Relaxed point defects in LiGeS2 (P-1)

Each is one defect in a periodic cell, named by the atoms that it adds and removes. Nearby atoms may have rearranged, and its site needn't be the most stable one. Unless it was free, the lattice is the bulk crystal's, which may come from another functional.

One interstitial Ge atom (Ge19Li18S36, charge -1, atomic moments summing to 0.6 μB), relaxed in r2SCAN:
73
Lattice="0.7821 5.6745 9.7198 9.9282 -7.8347 -0.0368 10.0024 7.8282 -0.1209" pbc="T T T"
Li 13.118 -0.235 0.048
Li 9.829 7.441 -0.037
S 9.014 -5.846 0.473
Ge 16.903 1.688 0.654
S 11.024 -1.927 0.803
S 12.409 2.241 0.834
S 5.692 2.575 0.914
Ge 3.642 1.892 0.992
S 7.54 5.773 0.969
S 4.237 -2.033 1.141
Ge 10.311 1.736 1.055
Li 7.198 -2.715 1.471
Li 11.713 4.635 1.785
Ge 16.415 -0.319 1.86
Li 5.019 4.784 1.863
Ge 9.792 -0.439 1.984
S 7.589 -0.4 2.055
Ge 3.207 -0.236 2.056
S 15.793 3.018 2.149
S 9.168 3.187 2.333
S 11.113 7.188 2.313
S 14.338 -0.67 2.397
S 2.422 3.121 2.462
Li 19.909 1.662 2.636
S 8.902 -3.684 2.928
Li 13.613 1.941 3.058
Li 6.829 2.085 3.131
S 7.744 8.007 3.718
S 4.266 0.25 4.011
S 10.576 -0.673 4.055
S 12.823 4.314 4.094
Ge 9.757 1.928 4.235
Ge 16.549 2.106 4.181
S 6.132 4.325 4.236
Ge 2.966 2.091 4.429
Ge 10.49 -3.115 4.477
Li 7.98 -0.7 4.503
Li 15.363 -0.967 4.801
Li 12.045 6.757 4.799
Ge 18.197 3.685 5.045
Ge 11.097 3.663 5.245
S 14.782 1.545 5.345
S 11.22 9.296 5.43
S 7.973 1.54 5.465
Ge 4.442 3.731 5.454
S 16.634 5.388 5.532
S 9.817 5.531 5.731
S 3.289 5.627 5.943
Li 14.089 3.895 6.447
Li 7.477 3.978 6.537
Li 10.383 11.193 6.986
S 11.774 2.574 7.158
S 9.822 -1.89 7.278
S 13.033 6.347 7.26
S 5.103 2.655 7.37
S 6.496 6.393 7.391
Ge 17.676 5.751 7.506
S 8.179 10.026 7.475
Li 15.808 1.124 7.683
Ge 10.947 5.901 7.661
Li 9.019 0.851 7.823
Ge 4.405 6.03 7.853
Li 12.48 8.689 7.99
S 16.651 7.59 8.376
S 13.276 -0.044 8.708
Ge 17.122 3.704 8.659
Ge 10.572 3.756 8.651
S 8.497 3.14 8.769
S 14.982 3.352 8.821
S 9.939 7.574 8.794
Ge 3.945 3.878 8.875
S 11.897 10.977 8.94
Li 7.721 6.402 9.572

One interstitial Ge atom (Ge19Li18S36, charge -3, atomic moments summing to 0.6 μB), relaxed in r2SCAN:
73
Lattice="0.7821 5.6745 9.7198 9.9282 -7.8347 -0.0368 10.0024 7.8282 -0.1209" pbc="T T T"
Li 9.743 7.409 -0.024
Li 13.074 -0.238 0.065
S 8.979 -5.833 0.467
Ge 16.866 1.729 0.671
S 11.014 -1.887 0.779
S 12.434 2.258 0.83
Ge 3.6 2.044 0.934
S 5.73 2.56 0.904
S 7.491 5.821 0.982
S 4.196 -2.094 1.131
Ge 10.326 1.782 1.087
Li 7.263 -2.72 1.53
Li 11.727 4.672 1.781
Ge 16.374 -0.276 1.878
Ge 3.193 -0.161 1.922
Li 5.035 4.761 1.888
S 7.656 -0.393 2.125
Ge 9.869 -0.392 2.089
S 15.773 3.067 2.15
S 9.205 3.306 2.276
S 11.096 7.226 2.257
S 14.303 -0.667 2.405
S 12.308 -4.501 2.585
Li 19.825 1.634 2.636
S 8.919 -3.788 2.992
Li 13.57 1.998 3.085
Li 6.901 2.092 3.127
S 17.614 0.187 3.709
S 4.24 0.303 3.915
S 10.716 -0.97 4.063
Ge 9.866 1.899 4.112
S 12.831 4.367 4.109
S 6.15 4.295 4.227
Ge 16.492 2.149 4.253
Ge 10.728 -3.288 4.35
Ge 2.941 2.102 4.442
Li 8.139 -0.716 4.585
Li 15.355 -0.975 4.806
Li 12.08 6.782 4.753
Ge 18.228 3.7 5.081
Ge 11.018 3.725 5.17
S 14.699 1.495 5.361
S 8.066 1.558 5.439
Ge 4.47 3.678 5.456
S 16.62 5.441 5.515
S 11.24 9.203 5.463
S 9.828 5.647 5.718
S 3.348 5.581 5.924
Li 13.988 3.837 6.46
Li 7.5 3.903 6.514
Li 10.29 11.155 6.927
S 11.705 2.613 7.117
S 13.061 6.339 7.282
S 9.759 -1.964 7.367
S 5.137 2.626 7.379
S 6.555 6.312 7.385
Ge 17.614 5.719 7.519
Ge 10.958 5.933 7.645
S 8.092 9.915 7.608
Li 15.747 1.074 7.704
Li 8.988 0.865 7.797
Ge 4.453 6.007 7.847
Li 12.473 8.678 7.996
S 16.614 7.581 8.389
S 13.384 0.019 8.51
Ge 10.559 3.797 8.636
Ge 17.051 3.67 8.671
S 8.488 3.165 8.805
S 9.969 7.583 8.802
S 14.907 3.344 8.861
Ge 3.957 3.852 8.866
S 11.895 10.973 8.88
Li 7.75 6.404 9.596

One interstitial S atom (Ge18Li18S37, charge +2), loosely relaxed in r2SCAN:
73
Lattice="0.7821 5.6745 9.7198 9.9282 -7.8347 -0.0368 10.0024 7.8282 -0.1209" pbc="T T T"
Li 13.072 -0.236 -0.081
Li 9.835 7.074 0.132
S 12.367 2.285 0.712
S 11.106 -1.802 0.805
Ge 16.661 1.705 0.762
Ge 10.25 1.866 0.829
S 7.59 5.745 0.841
Ge 3.577 1.841 0.946
S 5.64 2.507 0.859
S 8.854 -5.441 0.962
S 4.174 -2.107 1.141
Li 6.697 -2.401 1.286
Ge 16.378 -0.44 1.825
Li 11.783 4.564 1.797
Ge 9.862 -0.247 1.852
Ge 3.17 -0.28 2.027
Li 4.84 4.566 2.034
S 8.741 -3.734 2.083
S 7.708 -0.459 2.217
S 15.481 2.911 2.224
S 14.301 -0.831 2.262
S 9.138 3.161 2.318
S 11.085 7.071 2.34
S 2.438 3.098 2.434
Li 13.215 1.536 3.024
Li 6.747 1.965 3.091
Li 10.027 8.988 3.432
S 17.496 0.105 3.739
S 10.889 0.143 3.836
S 4.285 0.169 3.944
S 9.484 -4.149 3.973
S 12.834 4.219 4.118
Ge 16.157 1.911 4.176
Ge 9.685 2.047 4.239
S 6.143 4.294 4.227
Ge 3.036 2.029 4.373
Li 8.382 -0.703 4.572
Li 12.209 6.64 4.796
Li 5.341 6.706 4.828
Ge 17.652 3.515 5.207
Ge 11.1 3.671 5.287
S 14.477 1.301 5.365
S 7.96 1.498 5.447
Ge 4.468 3.642 5.432
S 16.77 5.565 5.538
S 11.367 9.334 5.534
S 9.771 5.485 5.694
S 3.12 5.422 5.913
Li 13.901 3.868 6.456
Li 7.456 4.057 6.533
Li 0.957 3.931 6.93
S 18.414 2.589 7.105
S 11.686 2.589 7.215
S 12.998 6.313 7.214
S 6.363 6.373 7.309
S 5.102 2.581 7.361
Ge 17.697 5.915 7.612
Ge 10.888 5.975 7.609
Li 9.047 1.009 7.689
Li 15.449 0.954 7.749
S 9.825 -1.531 7.775
Ge 4.284 5.954 7.794
Li 12.691 8.746 7.796
S 16.554 7.678 8.451
S 15.05 3.273 8.625
Ge 17.133 3.794 8.572
S 9.811 7.686 8.63
S 13.177 -0.11 8.674
Ge 10.553 3.862 8.695
S 8.481 3.195 8.8
Ge 3.933 3.81 8.847
S 11.89 10.916 8.883
Li 7.671 6.402 9.479

One interstitial S atom (Ge18Li18S37, charge +4), relaxed in r2SCAN:
73
Lattice="0.7821 5.6745 9.7198 9.9282 -7.8347 -0.0368 10.0024 7.8282 -0.1209" pbc="T T T"
Li 13.105 -0.115 0.02
S 8.695 -5.082 0.607
S 12.37 2.371 0.649
Li 9.854 6.458 0.592
Ge 10.279 1.849 0.775
Ge 3.533 1.827 0.885
Ge 16.463 1.874 0.853
S 5.587 2.547 0.876
S 4.248 -2.109 0.955
S 11.173 -1.955 0.96
S 7.507 5.822 1.053
Li 14.804 -3.049 1.754
Ge 9.906 -0.274 1.82
Li 12.111 4.553 1.84
Ge 3.248 -0.342 1.928
S 7.75 -0.617 1.971
Ge 16.471 -0.26 2.007
S 9.096 3.141 2.196
Li 7.894 -2.942 2.427
S 14.375 -0.532 2.381
S 2.195 2.903 2.369
S 15.813 3.291 2.416
S 11.218 6.932 2.443
Li 6.632 1.984 3.05
Li 13.296 1.71 3.203
Li 10.288 8.974 3.355
S 4.383 0.204 3.828
S 10.93 0.214 3.784
S 17.737 0.336 3.766
S 6.079 4.371 4.042
Ge 9.686 2.083 4.096
S 12.913 4.216 4.181
Ge 3.042 2.005 4.285
Ge 16.405 2.109 4.343
S 9.392 -3.171 4.403
Li 8.134 -0.814 4.454
Li 12.342 6.698 4.82
Li 5.399 6.782 4.898
Ge 11.117 3.657 5.227
S 7.946 1.55 5.313
Ge 4.415 3.728 5.281
Ge 17.76 3.807 5.405
S 14.715 1.432 5.472
S 11.411 9.208 5.467
S 9.679 5.351 5.738
S 13.101 -2.269 5.757
S 16.322 5.581 5.791
Li 7.285 4.172 6.15
Li 1.028 3.775 6.415
Li 14.047 3.839 6.497
Li 9.616 1.169 6.936
S 11.728 2.482 7.136
S 5.104 2.671 7.194
S 18.384 2.758 7.32
S 6.484 6.322 7.28
S 9.478 -1.223 7.428
S 12.847 6.122 7.351
Ge 10.72 5.87 7.64
Ge 4.361 5.994 7.701
Ge 17.259 6.069 7.752
Li 12.618 8.754 7.77
Li 15.706 0.984 7.875
S 13.384 0.025 8.522
S 9.736 7.602 8.626
S 16.209 7.829 8.638
S 11.839 11.076 8.598
Ge 3.928 3.862 8.724
Ge 10.765 3.656 8.8
Ge 17.106 3.888 8.77
S 15.032 3.351 8.851
S 8.914 2.2 9.184
S 10.301 -1.114 9.27
Li 7.588 6.416 9.553

One interstitial S atom (Ge18Li18S37, charge -2), loosely relaxed in r2SCAN:
73
Lattice="0.7821 5.6745 9.7198 9.9282 -7.8347 -0.0368 10.0024 7.8282 -0.1209" pbc="T T T"
Li 13.12 -0.14 0.01
S 12.299 2.321 0.703
S 5.673 2.471 0.71
S 9.035 -5.583 0.841
S 11.13 -1.883 0.816
Ge 3.625 1.781 0.827
S 4.145 -2.187 0.935
Ge 16.929 1.805 0.856
Ge 10.256 1.582 0.996
S 7.508 5.811 0.969
Li 7.355 -2.826 1.591
Li 5.049 4.786 1.686
Li 11.669 4.55 1.766
Ge 3.183 -0.359 1.856
Ge 16.444 -0.272 1.93
S 7.571 -0.335 2.134
S 11.084 7.066 2.099
Ge 9.797 -0.572 2.165
S 2.407 2.969 2.289
S 9.146 3.076 2.333
S 15.822 3.106 2.34
S 14.34 -0.613 2.379
Li 6.801 2 2.995
Li 9.965 9.208 2.988
Li 13.491 1.814 3.052
S 8.971 -2.596 3.41
S 4.304 0.118 3.776
S 7.708 7.966 3.849
S 11.035 0.267 3.92
S 6.079 4.26 4.054
S 12.773 4.268 4.071
Ge 2.982 1.921 4.242
S 10.058 -4.175 4.302
Ge 9.687 2.031 4.282
Ge 16.586 2.161 4.362
Li 7.843 -0.878 4.821
Li 15.349 -0.877 4.765
Li 12.22 6.674 4.789
Ge 4.407 3.616 5.258
Ge 11.099 3.663 5.304
S 11.348 9.011 5.328
S 14.736 1.563 5.408
S 7.923 1.541 5.45
Ge 18.055 3.802 5.556
S 9.745 5.445 5.737
S 3.202 5.509 5.752
S 15.927 5.948 5.851
Li 10.924 -3.377 6.53
Li 7.41 3.957 6.499
Li 14.201 4.051 6.476
S 9.501 -1.422 7.218
S 5.091 2.588 7.19
S 11.749 2.591 7.205
S 6.433 6.336 7.214
S 12.948 6.33 7.24
Ge 17.371 5.933 7.5
S 8.145 10.038 7.479
Li 15.773 1.132 7.676
Ge 4.353 5.939 7.673
Ge 10.869 5.91 7.663
Li 8.845 0.928 7.848
Li 12.283 8.721 7.858
S 11.77 11.143 8.537
S 13.185 -0.173 8.566
Ge 3.883 3.797 8.67
Ge 10.582 3.793 8.722
Ge 17.104 3.791 8.655
S 16.542 7.715 8.687
S 9.822 7.567 8.757
S 8.483 3.229 8.862
S 14.967 3.37 8.863
Li 7.715 6.205 9.483
Li 10.642 -2.088 9.595

One interstitial S atom (Ge18Li18S37, charge -4), loosely relaxed in r2SCAN:
73
Lattice="0.7821 5.6745 9.7198 9.9282 -7.8347 -0.0368 10.0024 7.8282 -0.1209" pbc="T T T"
Li 12.986 -0.516 0.001
S 11.256 -2.421 0.495
S 8.974 -5.602 0.791
Ge 16.852 1.855 0.784
S 12.375 2.405 0.76
S 5.679 2.532 0.804
Ge 3.607 1.902 0.871
S 7.581 5.951 0.895
S 4.159 -2.05 0.973
Ge 10.367 1.467 1.054
Li 7.457 -2.787 1.471
Li 11.68 4.615 1.655
Li 5.105 4.804 1.697
Ge 3.166 -0.243 1.889
Ge 16.382 -0.22 1.867
S 7.66 -0.385 2.085
S 9.099 3.057 2.22
S 11.073 7.19 2.154
Ge 10.062 -0.823 2.309
S 14.306 -0.682 2.329
S 15.753 3.159 2.254
S 2.393 3.042 2.388
Li 6.867 1.877 2.925
Li 9.891 9.267 2.879
Li 13.263 1.89 3.112
S 8.821 -2.825 3.514
S 17.579 0.191 3.747
S 4.326 0.217 3.795
S 12.738 4.438 4.012
S 11.205 0.642 4.096
S 6.144 4.348 4.122
Ge 9.647 2.163 4.213
Ge 3.029 2.019 4.337
Ge 16.516 2.214 4.277
S 9.996 -4.363 4.362
Li 7.603 -0.744 4.493
Li 15.334 -0.929 4.737
Li 12.428 6.75 4.985
Ge 10.983 3.858 5.164
Ge 4.445 3.742 5.313
S 7.912 1.533 5.395
S 14.715 1.569 5.36
Ge 17.921 3.935 5.409
S 11.515 9.065 5.552
S 13.145 -2.222 5.74
S 9.753 5.655 5.786
S 15.952 5.986 5.767
Li 7.431 3.979 6.55
Li 14.024 3.95 6.456
Li 10.439 11.423 6.759
S 11.71 2.632 6.918
S 9.573 -1.611 7.279
S 5.096 2.705 7.254
S 6.434 6.377 7.321
Ge 17.403 5.921 7.429
S 13.014 6.231 7.374
S 8.273 10.015 7.536
Li 8.902 0.848 7.717
Li 15.861 1.124 7.653
Ge 10.891 5.865 7.738
Ge 4.318 6.045 7.708
Li 12.379 8.625 8.129
S 13.222 -0.015 8.585
Ge 10.646 3.656 8.628
Ge 17.146 3.781 8.572
S 16.555 7.735 8.569
S 8.516 3.122 8.729
Ge 3.864 3.899 8.727
S 15.046 3.262 8.816
S 9.93 7.58 8.755
S 11.796 11.091 8.759
Li 20.419 5.565 9.553
Li 7.811 6.308 9.589

One interstitial S atom (Ge18Li18S37, charge +1, atomic moments summing to 0.6 μB), loosely relaxed in r2SCAN:
73
Lattice="0.7821 5.6745 9.7198 9.9282 -7.8347 -0.0368 10.0024 7.8282 -0.1209" pbc="T T T"
Li 9.798 7.072 0.119
S 12.362 2.302 0.719
S 7.606 5.692 0.736
S 11.132 -1.747 0.813
Ge 10.243 1.89 0.838
S 5.645 2.437 0.827
Ge 16.711 1.71 0.871
Ge 3.578 1.792 0.922
S 8.904 -5.432 0.995
S 4.169 -2.148 1.111
Li 6.728 -2.502 1.42
Ge 16.444 -0.507 1.793
Li 11.833 4.547 1.818
Ge 9.864 -0.219 1.883
Ge 3.148 -0.325 2.002
Li 4.824 4.516 1.972
S 8.808 -3.705 2.093
S 14.331 -0.869 2.144
S 7.723 -0.469 2.286
S 9.142 3.19 2.333
S 11.068 7.028 2.325
S 15.548 2.862 2.353
S 2.421 3.053 2.397
Li 13.33 1.478 2.982
Li 6.747 1.939 3.086
Li 9.911 8.92 3.459
S 7.592 7.676 3.756
S 4.275 0.143 3.907
S 10.912 0.184 3.851
S 9.441 -4.129 4.005
S 6.078 4.238 4.184
S 12.896 4.261 4.156
Ge 16.239 1.746 4.328
Ge 2.986 1.978 4.341
Ge 9.728 2.099 4.251
Li 15.211 -1.201 4.696
Li 8.431 -0.617 4.654
Li 12.208 6.67 4.811
Ge 17.474 3.721 5.129
S 14.39 1.15 5.318
Ge 11.152 3.705 5.302
Ge 4.409 3.595 5.402
S 8.015 1.6 5.492
S 11.338 9.236 5.495
S 9.81 5.51 5.704
S 16.73 5.942 5.651
S 3.088 5.389 5.892
Li 13.939 3.852 6.424
Li 7.444 4.022 6.503
S 18.454 2.779 6.989
Li 0.821 3.994 6.952
S 11.686 2.612 7.241
S 13.024 6.339 7.233
S 5.061 2.534 7.326
S 6.356 6.323 7.274
Ge 10.913 6.012 7.622
Li 15.382 0.936 7.666
Ge 17.662 6.067 7.664
Li 9.033 1.07 7.802
Ge 4.277 5.92 7.757
Li 12.684 8.76 7.771
S 9.817 -1.447 7.858
S 15.09 3.251 8.524
Ge 17.161 3.865 8.493
S 9.798 7.704 8.639
S 16.579 7.814 8.612
S 13.177 -0.148 8.65
Ge 10.569 3.909 8.712
Ge 3.916 3.781 8.82
S 11.864 10.918 8.846
S 8.476 3.31 8.858
Li 7.66 6.252 9.457
Li 13.894 5.423 9.603

One interstitial S atom (Ge18Li18S37, charge -1, atomic moments summing to 0.7 μB), loosely relaxed in r2SCAN:
73
Lattice="0.7821 5.6745 9.7198 9.9282 -7.8347 -0.0368 10.0024 7.8282 -0.1209" pbc="T T T"
Li 13.076 -0.146 0.007
S 12.318 2.323 0.693
S 5.656 2.514 0.712
S 9.018 -5.597 0.792
S 11.133 -1.865 0.801
Ge 16.921 1.779 0.823
Ge 3.616 1.797 0.859
S 4.174 -2.169 0.985
Ge 10.261 1.618 0.963
S 7.485 5.755 1.025
Li 7.282 -2.739 1.533
Li 11.698 4.567 1.768
Li 4.967 4.762 1.755
Ge 3.215 -0.344 1.911
Ge 16.42 -0.296 1.921
Ge 9.788 -0.535 2.118
S 7.558 -0.275 2.092
S 11.113 7.09 2.162
S 2.403 2.99 2.334
S 9.157 3.099 2.32
S 15.773 3.074 2.294
S 14.32 -0.622 2.372
Li 10.018 9.266 2.944
Li 13.385 1.784 3.024
Li 6.803 2.05 2.974
S 8.906 -2.538 3.334
S 4.321 0.14 3.84
S 7.69 7.993 3.834
S 11.026 0.265 3.891
S 6.082 4.287 4.094
S 12.797 4.259 4.075
S 9.964 -4.108 4.269
Ge 2.995 1.947 4.288
Ge 9.688 2.037 4.264
Ge 16.461 2.094 4.284
Li 15.333 -0.974 4.775
Li 7.912 -0.832 4.766
Li 12.158 6.702 4.763
Ge 4.417 3.633 5.306
Ge 11.105 3.668 5.288
S 14.688 1.508 5.412
Ge 17.91 3.707 5.443
S 11.334 9.095 5.372
S 7.941 1.533 5.457
S 9.771 5.47 5.713
S 3.172 5.495 5.794
S 16.201 5.529 5.819
Li 7.424 3.978 6.523
Li 14.091 3.967 6.504
Li 10.902 -3.552 6.564
S 9.549 -1.522 7.2
S 5.104 2.596 7.231
S 11.75 2.596 7.196
S 12.992 6.335 7.218
S 6.417 6.367 7.227
S 8.19 10.188 7.425
Ge 10.902 5.933 7.633
Ge 17.47 5.927 7.627
Li 15.77 1.115 7.709
Ge 4.339 5.951 7.701
Li 8.958 0.937 7.833
Li 12.317 8.748 7.871
S 13.152 -0.181 8.61
S 16.556 7.735 8.616
S 11.797 11.145 8.629
Ge 3.909 3.809 8.719
Ge 10.593 3.82 8.705
Ge 17.09 3.808 8.739
S 9.85 7.606 8.708
S 8.498 3.24 8.828
S 14.966 3.352 8.862
Li 7.713 6.253 9.463
Li 10.742 -2.126 9.615

One interstitial S atom (Ge18Li18S37, charge -3, atomic moments summing to 0.7 μB), loosely relaxed in r2SCAN:
73
Lattice="0.7821 5.6745 9.7198 9.9282 -7.8347 -0.0368 10.0024 7.8282 -0.1209" pbc="T T T"
Li 13.076 -0.184 -0.016
S 11.258 -2.016 0.711
S 12.328 2.35 0.693
S 5.636 2.534 0.705
Ge 3.602 1.803 0.844
Ge 16.947 1.818 0.843
S 9.066 -5.635 0.876
S 4.135 -2.184 0.942
S 7.544 5.852 0.936
Ge 10.288 1.524 1.001
Li 14.955 -3.005 1.616
Li 7.28 -2.718 1.593
Li 11.688 4.516 1.787
Ge 3.183 -0.352 1.864
Ge 16.447 -0.255 1.912
S 7.472 -0.307 2.119
S 11.089 7.056 2.113
Ge 9.828 -0.68 2.222
S 2.377 2.961 2.33
S 9.161 3.073 2.313
S 15.825 3.107 2.329
S 14.35 -0.633 2.368
Li 6.841 2.011 2.93
Li 9.975 9.192 2.987
Li 13.368 1.765 3.074
S 8.884 -2.639 3.47
S 4.294 0.122 3.788
S 7.701 7.963 3.844
S 11.155 0.393 3.981
S 6.081 4.264 4.05
S 12.78 4.303 4.068
Ge 2.978 1.919 4.279
Ge 9.709 2.046 4.265
Ge 16.573 2.158 4.346
S 9.98 -4.218 4.352
Li 7.544 -0.769 4.559
Li 15.368 -0.9 4.755
Li 12.216 6.682 4.826
Ge 4.421 3.622 5.268
Ge 11.08 3.694 5.274
S 7.951 1.53 5.446
S 14.739 1.553 5.398
S 11.349 9.014 5.368
Ge 18.023 3.766 5.582
S 3.211 5.518 5.754
S 9.732 5.468 5.755
S 15.905 6.041 5.856
Li 10.927 -3.374 6.528
Li 14.159 4.111 6.459
Li 7.469 3.929 6.569
S 11.77 2.595 7.129
S 5.114 2.608 7.205
S 6.434 6.335 7.241
S 12.944 6.325 7.249
S 9.58 -1.45 7.279
Ge 17.432 5.921 7.427
S 8.167 10.004 7.49
Li 15.777 1.155 7.698
Ge 10.861 5.89 7.683
Ge 4.348 5.953 7.686
Li 8.896 0.907 7.795
Li 12.232 8.677 7.983
S 11.77 11.144 8.531
S 13.18 -0.155 8.573
Ge 17.133 3.802 8.616
Ge 10.652 3.748 8.723
Ge 3.88 3.804 8.675
S 9.84 7.578 8.727
S 16.598 7.705 8.659
S 14.999 3.389 8.837
S 8.545 3.166 8.864
Li 20.566 5.649 9.512
Li 7.734 6.271 9.548

Li in place of one Ge atom (Ge17Li19S36, charge +1), relaxed in r2SCAN:
72
Lattice="0.7821 5.6745 9.7198 9.9282 -7.8347 -0.0368 10.0024 7.8282 -0.1209" pbc="T T T"
Li 13.383 0.234 -0.08
S 8.863 -5.644 0.429
Li 9.641 7.13 0.381
S 12.299 2.387 0.749
S 5.639 2.683 0.691
Ge 16.814 1.624 0.763
Ge 3.585 1.946 0.844
S 10.807 -2.098 0.925
Ge 10.214 1.798 0.859
S 4.275 -1.989 1.013
S 7.832 5.711 1.335
Li 8.259 -3.192 1.609
Li 11.741 4.687 1.777
Ge 16.532 -0.472 1.915
Ge 9.797 -0.331 1.885
Ge 3.264 -0.205 1.926
S 7.652 -0.589 2.209
S 15.794 3.031 2.242
Li 4.979 4.661 2.201
S 11.194 7.217 2.316
S 14.408 -0.746 2.373
S 9.054 2.992 2.388
S 2.467 3.157 2.39
Li 20.024 1.759 2.864
Li 6.756 1.789 3.041
Li 13.38 1.757 3.051
S 10.924 0.078 3.816
S 4.432 0.285 3.804
S 7.742 8.09 3.845
S 9.41 -3.442 3.95
S 12.748 4.241 4.065
Ge 16.376 2.021 4.213
Ge 9.677 1.916 4.309
Ge 3.084 2.04 4.301
S 6.216 4.236 4.268
Li 8.368 -1.02 4.551
Li 12.052 6.723 4.717
Li 15.367 -1.035 4.768
Ge 17.781 3.78 5.089
Ge 11.058 3.642 5.282
S 11.352 9.272 5.326
S 14.634 1.504 5.399
Ge 4.485 3.648 5.418
S 7.985 1.283 5.516
S 16.371 5.552 5.479
S 9.761 5.48 5.713
S 3.134 5.455 5.812
Li 13.997 4.01 6.313
Li 1.111 3.699 6.392
Li 7.442 4.062 6.523
S 11.733 2.647 7.222
S 18.707 3.249 7.152
S 12.986 6.425 7.153
S 6.341 6.379 7.312
S 5.052 2.605 7.36
Ge 10.911 5.998 7.612
Li 15.386 0.887 7.654
Ge 16.66 5.55 7.71
Ge 4.243 5.976 7.732
S 18.907 5.202 7.817
Li 12.403 8.808 7.791
Li 8.666 1.109 7.957
S 15.428 3.951 8.515
S 13.164 -0.031 8.574
S 16.267 7.557 8.61
S 9.843 7.723 8.621
Ge 10.533 3.874 8.678
S 8.408 3.385 8.786
Ge 3.878 3.863 8.818
S 11.8 11.089 8.765
Li 7.387 10.469 9.298
Li 7.526 5.714 9.568

Li in place of one Ge atom (Ge17Li19S36, charge +3), loosely relaxed in r2SCAN:
72
Lattice="0.7821 5.6745 9.7198 9.9282 -7.8347 -0.0368 10.0024 7.8282 -0.1209" pbc="T T T"
Li 9.931 7.445 0.107
S 12.261 2.293 0.705
S 9.04 -5.49 0.766
Ge 10.157 1.768 0.848
Ge 16.961 1.802 0.8
S 5.73 2.311 0.777
S 10.93 -2.053 0.901
Ge 3.62 1.815 0.87
S 7.714 5.892 0.894
S 4.163 -2.083 1.074
Li 8.493 -3.088 1.268
Li 11.772 4.627 1.695
Ge 16.504 -0.282 1.906
Li 4.844 4.632 1.873
Ge 9.874 -0.367 1.951
Ge 3.118 -0.278 1.959
S 9.017 3.049 2.305
S 2.496 3.134 2.319
S 11.052 7.086 2.323
S 14.432 -0.626 2.371
S 15.824 3.099 2.377
S 7.848 -0.923 2.584
Li 13.257 1.744 3.016
Li 10.073 9.252 2.95
Li 5.839 -2.233 3.091
Li 6.689 1.868 3.125
S 11.02 0.212 3.83
S 4.204 0.184 3.908
S 7.774 8.05 3.857
S 6.14 4.226 4.122
S 12.862 4.207 4.055
Ge 9.701 2.057 4.236
Ge 16.315 1.924 4.251
Ge 2.968 2.102 4.296
Li 12.126 6.645 4.695
Li 5.43 6.642 4.8
Li 8.849 -0.714 4.905
Ge 11.136 3.688 5.258
S 11.135 9.578 5.268
S 17.774 3.526 5.411
Ge 4.472 3.639 5.366
S 8.016 1.503 5.491
S 14.691 1.478 5.534
S 16.351 5.018 5.718
S 9.842 5.517 5.677
S 3.165 5.462 5.821
Li 7.461 3.988 6.464
Li 14.019 3.78 6.552
Li 1.056 3.974 6.697
S 9.638 -1.626 7.083
S 13.052 6.462 7.123
S 18.117 2.409 7.169
S 11.716 2.595 7.189
S 6.416 6.338 7.176
S 5.063 2.556 7.299
Ge 17.617 5.874 7.59
Ge 10.976 6.023 7.574
Ge 4.339 5.977 7.699
Li 9.1 1.091 7.776
Li 12.493 8.849 7.8
Li 15.714 0.926 7.862
S 13.248 -0.088 8.589
S 9.786 7.639 8.624
S 16.56 7.622 8.55
Ge 17.105 3.814 8.737
Ge 10.609 3.913 8.651
S 8.49 3.416 8.809
Ge 3.932 3.847 8.759
S 11.839 11.098 8.799
S 15.031 3.32 8.945
Li 7.609 5.944 9.362
Li 14.094 5.795 9.538

Li in place of one Ge atom (Ge17Li19S36, charge -1), relaxed in r2SCAN:
72
Lattice="0.7821 5.6745 9.7198 9.9282 -7.8347 -0.0368 10.0024 7.8282 -0.1209" pbc="T T T"
Li 9.757 7.468 0.13
Ge 16.726 1.79 0.718
S 8.829 -5.419 0.777
S 12.282 2.395 0.765
S 5.637 2.482 0.756
Ge 3.562 1.843 0.877
Ge 10.224 1.769 0.938
S 4.194 -2.082 1.011
S 10.787 -2.15 1.014
S 7.673 5.719 0.973
Ge 16.448 -0.358 1.812
Li 11.829 4.673 1.764
Li 8.38 -3.202 1.851
Ge 3.191 -0.294 1.94
Li 5.325 4.712 1.881
Ge 9.823 -0.357 1.961
S 7.681 -0.641 2.244
S 11.106 7.132 2.295
S 14.418 -0.823 2.424
S 15.625 2.933 2.357
S 2.351 3.035 2.368
S 9.035 2.951 2.468
Li 19.918 1.738 2.93
Li 6.695 1.723 3.064
Li 13.431 1.665 3.069
S 7.741 7.942 3.729
S 10.957 0.073 3.879
S 4.316 0.211 3.854
S 12.729 4.156 4.107
Ge 16.382 1.91 4.212
S 6.226 4.134 4.2
S 9.462 -3.512 4.255
Ge 2.996 2.023 4.307
Ge 9.654 1.858 4.401
Li 8.197 -1.25 4.577
Li 11.995 6.716 4.729
Li 5.451 6.76 4.791
Ge 17.675 3.648 5.189
S 16.226 5.292 5.233
Ge 4.439 3.667 5.338
Ge 11.071 3.583 5.364
S 11.294 9.244 5.37
S 14.695 1.383 5.49
S 7.964 1.166 5.579
S 3.225 5.543 5.775
S 9.807 5.452 5.785
Li 14.301 4.066 6.258
Li 7.391 4.027 6.541
Li 10.581 11.531 6.489
S 13.002 6.483 7.128
Li 16.83 6.465 7.148
S 8.296 10.243 7.142
S 5.041 2.622 7.266
S 11.799 2.629 7.294
S 6.437 6.354 7.286
Li 15.929 1.117 7.684
Ge 4.332 5.998 7.702
Ge 10.972 5.964 7.686
Li 12.361 8.867 7.735
S 18.947 5.672 7.85
Li 8.521 1.073 8.129
Ge 17.652 4.036 8.538
S 13.188 -0.095 8.599
S 15.479 4.06 8.604
Ge 10.567 3.837 8.736
S 9.818 7.628 8.718
S 16.252 8.046 8.749
S 11.798 11.119 8.731
S 8.435 3.445 8.768
Ge 3.888 3.868 8.757
Li 14.456 6.336 9.211
Li 7.652 5.925 9.525
